Relaxed structures: P4/nmm LaCuOS(102) on Fm-3m NaCl(100)

1 cell of LaCuOS(102) on 3 of NaCl(100), with [010] along [011]; the film is strained by +1.5% and −1.0% in the plane and +0.0% along its normal. The learned potential PET-MAD placed the film on the substrate, for up to three pairs of terminations. DFT then relaxed up to 6 Å on each side of the interface, with the rest of the substrate held and the rest of the film rigid, and the same atoms of each slab alone.

The interface (21 Cl, 14 Cu, 14 La, 21 Na, 14 O and 14 S atoms), relaxed in r2SCAN+rVV10:
98
Lattice="3.9255 0 0 0 11.7764 0 0 0 51.2" pbc="T T F"
Cl 1.966 1.96 6.651
Cl 1.966 5.886 6.651
Cl 1.966 9.811 6.651
Na 0.003 -0.001 6.757
Na 0.003 3.925 6.757
Na 0.003 7.85 6.757
Cl 0.003 -0.001 9.496
Na 1.974 1.968 9.465
Cl 0.003 3.925 9.496
Na 1.974 5.893 9.465
Cl 0.003 7.85 9.496
Na 1.974 9.819 9.465
Na 0 0 12.263
Cl 1.963 1.963 12.263
Na 0 3.925 12.263
Cl 1.963 5.888 12.263
Na 0 7.851 12.263
Cl 1.963 9.814 12.263
Cl 0 0 15.039
Na 1.963 1.963 15.039
Cl 0 3.925 15.039
Na 1.963 5.888 15.039
Cl 0 7.851 15.039
Na 1.963 9.814 15.039
Na 0 0 17.814
Cl 1.963 1.963 17.814
Na 0 3.925 17.814
Cl 1.963 5.888 17.814
Na 0 7.851 17.814
Cl 1.963 9.814 17.814
Cl 0.009 0.021 20.564
Na 1.972 1.936 20.602
Cl 0.009 3.948 20.636
Na 1.972 5.891 20.634
Cl 0.008 7.813 20.599
Na 1.971 9.845 20.561
Cl 1.973 9.856 23.224
Na 0.009 8.045 23.344
Cl 1.985 1.9 23.368
Na 0.023 3.769 23.383
Na 0.016 11.732 23.48
Cl 1.983 5.929 23.684
O 0.034 3.517 25.64
S 0.038 0.092 26.318
Cu 0.044 9.555 26.31
La 0.036 5.768 26.377
La 1.997 2.564 26.468
S 2.006 8.418 26.625
O 1.998 4.815 27.174
Cu 2.003 10.949 27.289
O 0.037 6.188 28.643
Cu 0.04 0.399 28.692
S 0.037 2.732 29.152
La 0.038 8.498 29.257
La 2 5.247 29.546
S 2.001 11.108 29.636
Cu 2 1.705 30.072
O 2.001 7.541 30.119
O 0.038 8.946 31.549
Cu 0.039 3.062 31.565
S 0.037 5.421 32.081
La 0.039 11.229 32.126
La 2 8.018 32.433
S 2 2.053 32.478
Cu 2 4.422 32.998
O 2.002 10.307 33.01
O 0.038 11.698 34.441
Cu 0.039 5.814 34.457
La 0.039 2.204 35.018
S 0.037 8.173 34.973
La 2 10.77 35.325
S 2 4.805 35.37
O 2.002 1.283 35.902
Cu 2 7.174 35.89
O 0.038 2.674 37.333
Cu 0.039 8.566 37.349
La 0.039 4.957 37.91
S 0.037 10.925 37.865
La 2 1.746 38.217
S 2 7.557 38.262
O 2.002 4.035 38.794
Cu 2 9.926 38.782
O 0.038 5.43 40.22
Cu 0.039 11.298 40.253
S 0.04 1.874 40.674
La 0.038 7.718 40.76
La 1.998 4.474 41.089
S 2.003 10.241 41.156
Cu 2 0.806 41.642
O 2.002 6.793 41.674
Cu 0.039 1.986 43.019
O 0.041 8.152 43.124
S 0.04 4.601 43.723
La 0.041 10.423 43.793
La 2.002 7.237 43.915
S 2.003 1.105 43.998
Cu 2.002 3.417 44.006
O 2.004 9.489 44.595

The strained slab of P4/nmm LaCuOS(102) alone (14 Cu, 14 La, 14 O and 14 S atoms), relaxed in r2SCAN+rVV10:
56
Lattice="3.9255 0 0 0 11.7764 0 0 0 32" pbc="T T F"
O 0.046 3.504 6.539
Cu 0.048 9.556 7.138
S 0.046 0.085 7.152
La 0.046 5.763 7.24
La 2.007 2.565 7.352
S 2.01 8.369 7.391
O 2.008 4.836 8.018
Cu 2.01 10.989 8.114
Cu 0.046 0.404 9.499
O 0.045 6.186 9.48
S 0.045 2.739 9.999
La 0.045 8.516 10.069
La 2.008 5.256 10.395
S 2.009 11.1 10.476
Cu 2.008 1.686 10.901
O 2.008 7.553 10.938
Cu 0.046 3.069 12.387
O 0.045 8.953 12.371
S 0.044 5.428 12.903
La 0.046 11.236 12.949
S 2.007 2.061 13.301
La 2.007 8.026 13.256
Cu 2.007 4.429 13.821
O 2.008 10.314 13.833
Cu 0.046 5.821 15.279
O 0.045 11.705 15.263
La 0.046 2.212 15.841
S 0.044 8.181 15.795
La 2.007 10.778 16.148
S 2.007 4.813 16.193
O 2.008 1.29 16.725
Cu 2.007 7.181 16.713
O 0.045 2.681 18.155
Cu 0.046 8.573 18.171
La 0.046 4.964 18.733
S 0.044 10.932 18.687
La 2.007 1.754 19.04
S 2.007 7.565 19.085
O 2.008 4.042 19.617
Cu 2.007 9.933 19.605
O 0.045 5.437 21.043
Cu 0.046 11.305 21.076
S 0.047 1.881 21.496
La 0.045 7.725 21.583
La 2.005 4.481 21.911
S 2.009 10.248 21.979
Cu 2.007 0.813 22.464
O 2.009 6.801 22.497
Cu 0.046 1.993 23.841
O 0.048 8.16 23.947
S 0.047 4.609 24.546
La 0.048 10.431 24.616
La 2.008 7.244 24.738
S 2.01 1.112 24.821
Cu 2.009 3.424 24.829
O 2.011 9.497 25.417
